Relaxed structures: Y2Au3Al4Sn

One point defect at a time was put into Y2Au3Al4Sn: Al vacancy (site 1 of 3); Al-on-Y antisite. The perfect cell has 40 atoms. Its lattice was held, and the atoms relaxed.

Y2Au3Al4Sn (P-4m2), relaxed in r2SCAN:
{"group": "P-4m2", "cell": {"a": 4.274, "c": 11.004}, "sites": [["Al", "1c", 0.5, 0.5, 0.5], ["Al", "1d", 0, 0, 0.5], ["Al", "2g", 0, 0.5, 0.1504], ["Au", "1a", 0, 0, 0], ["Au", "2g", 0, 0.5, 0.3698], ["Sn", "1b", 0.5, 0.5, 0], ["Y", "2g", 0, 0.5, 0.742]]}

Y2Au3Al4Sn (P-4m2), relaxed in PBEsol:
{"group": "P-4m2", "cell": {"a": 4.246, "c": 10.968}, "sites": [["Al", "1c", 0.5, 0.5, 0.5], ["Al", "1d", 0, 0, 0.5], ["Al", "2g", 0, 0.5, 0.1507], ["Au", "1a", 0, 0, 0], ["Au", "2g", 0, 0.5, 0.3698], ["Sn", "1b", 0.5, 0.5, 0], ["Y", "2g", 0, 0.5, 0.7434]]}

Y2Au3Al4Sn (P-4m2), relaxed in r2SCAN+SOC:
{"group": "P-4m2", "cell": {"a": 4.267, "c": 10.978}, "sites": [["Al", "1c", 0.5, 0.5, 0.5], ["Al", "1d", 0, 0, 0.5], ["Al", "2g", 0, 0.5, 0.1503], ["Au", "1a", 0, 0, 0], ["Au", "2g", 0, 0.5, 0.3697], ["Sn", "1b", 0.5, 0.5, 0], ["Y", "2g", 0, 0.5, 0.7419]]}

A neutral Al vacancy (site 1 of 3) in Y2Au3Al4Sn (P-4m2), 40-atom cell, relaxed in r2SCAN:
{"group": "I-4m2", "cell": {"a": 8.547, "c": 22.008}, "sites": [["Al", "2d", 0, 0.5, 0.75], ["Al", "4e", 0, 0, 0.249], ["Al", "8h", 0.2491, 0.2509, 0.25], ["Al", "8i", 0, 0.2491, 0.9249], ["Al", "8i", 0, 0.2529, 0.4238], ["Au", "8g", 0.2491, 0.2491, 0.5], ["Au", "8i", 0, 0.2512, 0.3138], ["Au", "8i", 0, 0.252, 0.8152], ["Sn", "2a", 0, 0, 0], ["Sn", "2b", 0, 0, 0.5], ["Sn", "4f", 0, 0.5, 0.5007], ["Y", "8i", 0, 0.2513, 0.6296], ["Y", "8i", 0, 0.2516, 0.1307]]}

A neutral Al vacancy (site 1 of 3) in Y2Au3Al4Sn (P-4m2), 40-atom cell, relaxed in PBEsol:
{"group": "I-4m2", "cell": {"a": 8.492, "c": 21.935}, "sites": [["Al", "2d", 0, 0.5, 0.75], ["Al", "4e", 0, 0, 0.2496], ["Al", "8h", 0.2493, 0.2507, 0.25], ["Al", "8i", 0, 0.2496, 0.9248], ["Al", "8i", 0, 0.2523, 0.4232], ["Au", "8g", 0.2489, 0.2489, 0.5], ["Au", "8i", 0, 0.2516, 0.8152], ["Au", "8i", 0, 0.2552, 0.3132], ["Sn", "2a", 0, 0, 0], ["Sn", "2b", 0, 0, 0.5], ["Sn", "4f", 0, 0.5, 0.5003], ["Y", "8i", 0, 0.2503, 0.1296], ["Y", "8i", 0, 0.251, 0.6291]]}

A neutral Al vacancy (site 1 of 3) in Y2Au3Al4Sn (P-4m2), 40-atom cell, relaxed in r2SCAN+SOC:
{"group": "I-4m2", "cell": {"a": 8.533, "c": 21.957}, "sites": [["Al", "2d", 0, 0.5, 0.75], ["Al", "4e", 0, 0, 0.2488], ["Al", "8h", 0.249, 0.251, 0.25], ["Al", "8i", 0, 0.249, 0.9249], ["Al", "8i", 0, 0.2528, 0.4239], ["Au", "8g", 0.2491, 0.2491, 0.5], ["Au", "8i", 0, 0.2503, 0.3139], ["Au", "8i", 0, 0.252, 0.8153], ["Sn", "2a", 0, 0, 0], ["Sn", "2b", 0, 0, 0.5], ["Sn", "4f", 0, 0.5, 0.5006], ["Y", "8i", 0, 0.2516, 0.6297], ["Y", "8i", 0, 0.2518, 0.131]]}

A neutral Al-on-Y antisite in Y2Au3Al4Sn (P-4m2), 40-atom cell, relaxed in r2SCAN:
40
Lattice="-8.5474 0 0 0 -8.5474 0 4.2737 -4.2737 11.0038" pbc="T T T"
Au -4.274 -4.251 0.001
Sn -6.386 -2.137 0.014
Sn -2.161 -2.137 0.014
Au -4.274 -0.023 0.001
Al -6.505 -8.491 1.612
Al -2.043 -8.491 1.612
Al -6.505 -4.33 1.612
Al -2.043 -4.33 1.612
Y -4.274 -6.411 2.729
Y -4.274 -2.137 2.788
Y 0 -2.137 2.753
Al 0 -6.411 3.796
Au -6.457 -8.503 4.038
Au -2.09 -8.503 4.038
Au -6.457 -4.318 4.038
Au -2.09 -4.318 4.038
Al -4.274 -8.504 5.447
Al -4.274 -4.317 5.447
Al -2.091 -2.137 5.456
Al 2.091 -2.137 5.456
Al 0 -8.608 5.566
Al -6.353 -6.411 5.56
Al -2.195 -6.411 5.56
Al 0 -4.213 5.566
Au -4.274 -10.684 6.805
Au 0 -6.411 6.923
Au 0 -10.684 6.989
Au -4.274 -6.411 6.97
Y -2.142 -8.561 8.163
Y 2.142 -8.561 8.163
Y -2.142 -4.26 8.163
Y 2.142 -4.26 8.163
Al -4.274 -10.684 9.24
Al 0 -6.411 9.338
Al 0 -10.684 9.39
Al -4.274 -6.411 9.362
Sn -2.171 -10.684 10.946
Sn 2.171 -10.684 10.946
Au -4.274 -8.539 10.878
Au -4.274 -4.282 10.878

A neutral Al-on-Y antisite in Y2Au3Al4Sn (P-4m2), 40-atom cell, relaxed in PBEsol:
40
Lattice="-8.4925 0 0 0 -8.4925 0 4.2462 -4.2462 10.9676" pbc="T T T"
Au -4.246 -4.235 0.029
Sn -6.358 -2.123 0.038
Sn -2.135 -2.123 0.038
Au -4.246 -0.011 0.029
Al -6.482 -8.417 1.62
Al -2.011 -8.417 1.62
Al -6.482 -4.322 1.62
Al -2.011 -4.322 1.62
Y -4.246 -6.369 2.725
Y -4.246 -2.123 2.763
Y 0 -2.123 2.751
Al 0 -6.369 3.543
Au -6.412 -8.447 4.034
Au -2.081 -8.447 4.034
Au -6.412 -4.291 4.034
Au -2.081 -4.291 4.034
Al -4.246 -8.445 5.433
Al -4.246 -4.294 5.433
Al -2.075 -2.123 5.438
Al 2.075 -2.123 5.438
Al -6.339 -6.369 5.549
Al -2.154 -6.369 5.549
Al 0 -8.522 5.55
Al 0 -4.216 5.55
Au -4.246 -10.616 6.778
Au -4.246 -6.369 6.942
Au 0 -6.369 6.94
Au 0 -10.616 6.951
Y -2.125 -8.501 8.15
Y 2.125 -8.501 8.15
Y -2.125 -4.238 8.15
Y 2.125 -4.238 8.15
Al -4.246 -10.616 9.198
Al 0 -10.616 9.341
Al -4.246 -6.369 9.324
Al 0 -6.369 9.344
Au -4.246 -8.486 10.837
Au -4.246 -4.252 10.837
Sn -2.15 -10.616 10.895
Sn 2.15 -10.616 10.895

A neutral Al-on-Y antisite in Y2Au3Al4Sn (P-4m2), 40-atom cell, relaxed in r2SCAN+SOC:
40
Lattice="-8.5333 0 0 0 -8.5333 0 4.2667 -4.2667 10.9783" pbc="T T T"
Au -4.267 -4.247 0.002
Sn -6.377 -2.133 0.015
Sn -2.156 -2.133 0.015
Au -4.267 -0.02 0.002
Al -6.497 -8.475 1.61
Al -2.036 -8.475 1.61
Al -6.497 -4.325 1.61
Al -2.036 -4.325 1.61
Y -4.267 -6.4 2.726
Y -4.267 -2.133 2.779
Y 0 -2.133 2.756
Al 0 -6.4 3.769
Au -6.446 -8.49 4.03
Au -2.087 -8.49 4.03
Au -6.446 -4.31 4.03
Au -2.087 -4.31 4.03
Al -4.267 -8.492 5.435
Al -4.267 -4.308 5.435
Al -2.09 -2.133 5.444
Al 2.09 -2.133 5.444
Al -6.346 -6.4 5.546
Al -2.188 -6.4 5.546
Al 0 -8.589 5.553
Al 0 -4.211 5.553
Au -4.267 -10.667 6.793
Au 0 -6.4 6.91
Au 0 -10.667 6.968
Au -4.267 -6.4 6.95
Y -2.138 -8.545 8.143
Y 2.138 -8.545 8.143
Y -2.138 -4.255 8.143
Y 2.138 -4.255 8.143
Al -4.267 -10.667 9.222
Al -4.267 -6.4 9.338
Al 0 -6.4 9.32
Al 0 -10.667 9.365
Sn -2.167 -10.667 10.921
Sn 2.167 -10.667 10.921
Au -4.267 -8.523 10.852
Au -4.267 -4.277 10.852
